Relaxed structures from a DFT study of these cases:
- solid Zr(C8H9)(C7H7) (C8H9 has SMILES C=CCc1ccc[cH-]1, C7H7 has SMILES C1=CC=C[CH-]C=C1); molecular crystal, 4 formula units per primitive cell, an ordered model of a disordered crystal
- gaseous Zr(C8H9)(C7H7) (C8H9 has SMILES C=CCc1ccc[cH-]1, C7H7 has SMILES C1=CC=C[CH-]C=C1); 4 formula units per primitive cell, an ordered model of a disordered crystal

They can include metastable forms, forms that only their symmetry keeps from distorting, and reference structures, such as a clean host or a free molecule. Many lattices were held, and may come from another functional.

The crystal (Zr(C8H9)(C7H7)), relaxed in rev-vdW-DF2 with the lattice free:
{"group": "P2_1/c", "cell": {"a": 13.447, "b": 8.019, "c": 11.494, "beta": 102.2}, "sites": [["C", "4e", 0.0149, 0.2353, 0.643], ["C", "4e", 0.0953, 0.2131, 0.1014], ["C", "4e", 0.111, 0.2499, 0.9784], ["C", "4e", 0.1875, 0.7412, 0.1553], ["C", "4e", 0.2105, 0.6205, 0.2491], ["C", "4e", 0.2157, 0.1866, 0.4735], ["C", "4e", 0.2372, 0.0603, 0.3948], ["C", "4e", 0.2561, 0.6713, 0.5969], ["C", "4e", 0.3077, 0.5586, 0.3085], ["C", "4e", 0.3112, 0.2479, 0.5388], ["C", "4e", 0.3447, 0.0452, 0.4098], ["C", "4e", 0.3649, 0.6809, 0.6194], ["C", "4e", 0.3906, 0.1614, 0.4988], ["C", "4e", 0.4062, 0.6037, 0.2899], ["C", "4e", 0.4318, 0.7195, 0.2058], ["H", "4e", 0.0064, 0.2343, 0.2329], ["H", "4e", 0.0459, 0.6611, 0.9117], ["H", "4e", 0.0535, 0.1594, 0.4344], ["H", "4e", 0.0973, 0.1335, 0.9248], ["H", "4e", 0.1069, 0.7399, 0.6167], ["H", "4e", 0.1448, 0.557, 0.2707], ["H", "4e", 0.1541, 0.1376, 0.1583], ["H", "4e", 0.1812, 0.5137, 0.8337], ["H", "4e", 0.2204, 0.5998, 0.5182], ["H", "4e", 0.3064, 0.0457, 0.8695], ["H", "4e", 0.3218, 0.1555, 0.1071], ["H", "4e", 0.3838, 0.5413, 0.8614], ["H", "4e", 0.4002, 0.6161, 0.5547], ["H", "4e", 0.4697, 0.5299, 0.3388], ["H", "4e", 0.4719, 0.1808, 0.5321], ["H", "4e", 0.4879, 0.2221, 0.2994], ["Zr", "4e", 0.302, 0.547, 0.1027]]}

A free molecule (15 C, 16 H and 1 Zr atoms), relaxed in rev-vdW-DF2:
32
pbc="F F F"
H 3.302 -2.202 1.853
H 2.223 -3.148 0.667
H 1.33 -1.2 2.886
H -0.701 -2.749 2.452
H -0.189 -2.886 0.764
H -1.336 2.863 -2.566
H -1.322 0.675 -3.488
H 0.093 3.782 -0.907
H 0.12 -1.14 -2.971
H 1.888 2.734 0.245
H 1.907 -1.21 -1.403
H 2.687 0.508 0.026
H -2.253 2.129 1.671
H -3.566 0.661 -0.187
H -0.292 0.6 2.71
H -2.401 -1.779 -0.287
C 2.299 -2.442 1.498
C 1.212 -1.901 2.051
C -0.198 -2.201 1.629
C -0.511 2.223 -2.248
C -0.502 0.904 -2.804
C 0.35 2.777 -1.246
C 0.367 -0.19 -2.493
C 1.433 2.146 -0.553
C 1.447 -0.232 -1.552
C 1.921 0.808 -0.692
C -2.033 1.1 1.392
C -2.723 0.329 0.416
C -0.994 0.29 1.938
C -2.107 -0.955 0.362
C -1.038 -0.989 1.306
Zr -0.411 0.695 -0.467

A free molecule (15 C, 16 H and 1 Zr atoms), relaxed in rev-vdW-DF2:
32
pbc="F F F"
H 2.277 -3.41 -2.375
H 3.592 -3.025 -1.112
H 0.579 -2.36 -0.955
H 2.966 -1.971 0.98
H 1.295 -2.27 1.49
H -1.402 1.119 -2.905
H -1.891 3.042 -1.598
H -1.423 -1.16 -2.25
H -2.514 3.155 0.691
H -1.926 -2.087 -0.118
H -2.799 1.378 2.238
H -2.532 -0.955 1.88
H 1.739 2.876 -0.366
H 0.897 2.651 2.196
H 2.272 0.385 -1.287
H 0.911 0.024 2.846
C 2.541 -2.974 -1.41
C 1.623 -2.407 -0.624
C 1.91 -1.782 0.712
C -1.764 0.923 -1.894
C -2.056 2.082 -1.106
C -1.774 -0.451 -1.497
C -2.432 2.15 0.274
C -2.073 -1.009 -0.213
C -2.607 1.078 1.206
C -2.443 -0.328 0.991
C 1.636 1.95 0.196
C 1.194 1.832 1.544
C 1.914 0.639 -0.291
C 1.197 0.448 1.884
C 1.65 -0.296 0.754
Zr -0.556 0.753 0.119

A free molecule (15 C, 16 H and 1 Zr atoms), relaxed in rev-vdW-DF2:
32
pbc="F F F"
H 2.525 3.024 -2.674
H 3.832 1.723 -2.413
H 0.775 1.41 -2.096
H 3.168 -0.543 -1.854
H 1.547 -0.999 -2.406
H -1.467 2.781 0.352
H -1.829 1.943 2.546
H -1.627 1.629 -1.717
H -2.422 -0.259 3.208
H -2.144 -0.655 -2.107
H -2.797 -2.166 1.845
H -2.665 -2.347 -0.519
H 1.461 -0.171 3.019
H 0.714 -2.648 2.227
H 2.197 1.22 0.813
H 0.989 -2.778 -0.462
C 2.773 1.995 -2.41
C 1.829 1.104 -2.101
C 2.092 -0.325 -1.721
C -1.828 1.752 0.412
C -2.046 1.248 1.733
C -1.917 1.055 -0.835
C -2.405 -0.079 2.132
C -2.234 -0.321 -1.071
C -2.631 -1.23 1.31
C -2.551 -1.339 -0.116
C 1.46 -0.544 1.996
C 1.067 -1.847 1.58
C 1.844 0.19 0.837
C 1.207 -1.913 0.164
C 1.696 -0.657 -0.303
Zr -0.614 -0.256 0.631
